Relaxed structures: Fm-3m YSb(100) on Im-3m W(100)

1 cell of YSb(100) on 2 of W(100), with [01-1] along [01-1]; the film is strained by +2.0% and +2.0% in the plane and −0.3% along its normal. The learned potential PET-MAD placed the film on the substrate, for up to three pairs of terminations. DFT then relaxed up to 6 Å on each side of the interface, with the rest of the substrate held and the rest of the film rigid, and the same atoms of each slab alone.

The interface (4 Sb, 16 W and 4 Y atoms), relaxed in r2SCAN+rVV10:
24
Lattice="3.1589 3.1589 0 -3.1589 3.1589 0 0 0 35.84" pbc="T T F"
W -1.573 1.579 6.791
W -1.573 4.738 6.791
W -3.156 3.159 8.185
W 0.002 3.159 8.185
W -1.579 1.579 9.836
W 1.58 1.579 9.836
W 0 0 11.38
W 0 3.159 11.38
W -1.58 1.58 12.985
W 1.579 1.58 12.984
W -0.001 0.001 14.541
W -0.001 3.16 14.541
W 1.578 1.581 16.138
W -1.581 1.58 16.17
W -0.002 0.001 17.648
W -0.002 3.16 17.648
Sb 1.577 1.581 19.487
Y -1.582 1.581 19.826
Y 1.571 1.585 22.84
Sb 1.571 4.744 22.886
Sb 1.57 1.587 25.897
Y 1.571 4.743 25.97
Y 1.566 1.584 28.873
Sb 1.568 4.744 29.102

The strained slab of Fm-3m YSb(100) alone (4 Sb and 4 Y atoms), relaxed in r2SCAN+rVV10:
8
Lattice="3.1589 3.1589 0 -3.1589 3.1589 0 0 0 23.04" pbc="T T F"
Sb 1.557 1.592 6.797
Y 1.557 4.75 7.024
Y 1.557 1.589 9.932
Sb 1.557 4.748 10.02
Sb 1.555 1.587 13.023
Y 1.557 4.743 13.095
Y 1.552 1.584 15.998
Sb 1.554 4.744 16.228
